Crystal record: Ba3PBi (Pmm2)

Ba3PBi was built from Ca3PBi (Pmm2; itself a randomly generated crystal) by replacing Ca by Ba.

PBEsol: plane-wave DFT (GPAW), gave the structure
PET-MAD-S 1.6: machine-learned potential, relaxed for itself
PBE: plane-wave DFT (VASP), relaxed for itself

Computing times, on virtual CPUs of a shared server
Method | k-points | One run
PBEsol (GPAW) | 8×7×5 | 2.8 min on 6 CPUs
PBE (VASP) | 8×7×5 | not given
r2SCAN (VASP) | 8×7×5 | not given
PET-MAD-S 1.6 | n/a | under 1 s on 1 CPU
One run is the wall time to compute the 5-atom cell from scratch, at fixed geometry with those k-points, plus any analysis of its bands, orbitals and charges, which differs between methods.

A machine-learned potential finds that this structure, once disturbed, distorts and gains at least 172 meV per atom. The formation energy's elemental references include orthorhombic P.

The crystal is orthorhombic (Pmm2). Its primitive cell in fractional coordinates:
a, b, c = 4.932, 6.037, 7.792 Å; α, β, γ = 90°, 90°, 90°
P 0 0.5 0.348
Ba 0 0 0.2205
Ba 0.5 0.5 0.6082
Ba 0.5 0.5 0.0915
Bi 0.5 0 0.8757

At 0 K, local-orbital PBE in the program CP2K finds almost no stiffness against one strain.

Formation energy (eV/atom): PBEsol gives −0.771, PET-MAD-S 1.6 gives −1.016, PBE gives −0.781
Volume per atom (Å³): PBEsol gives 46.40, PET-MAD-S 1.6 gives 46.99, PBE gives 49.36
Highest TO phonon at Γ (cm⁻¹): PET-MAD-S 1.6 gives 208

It has no band gap in PBEsol.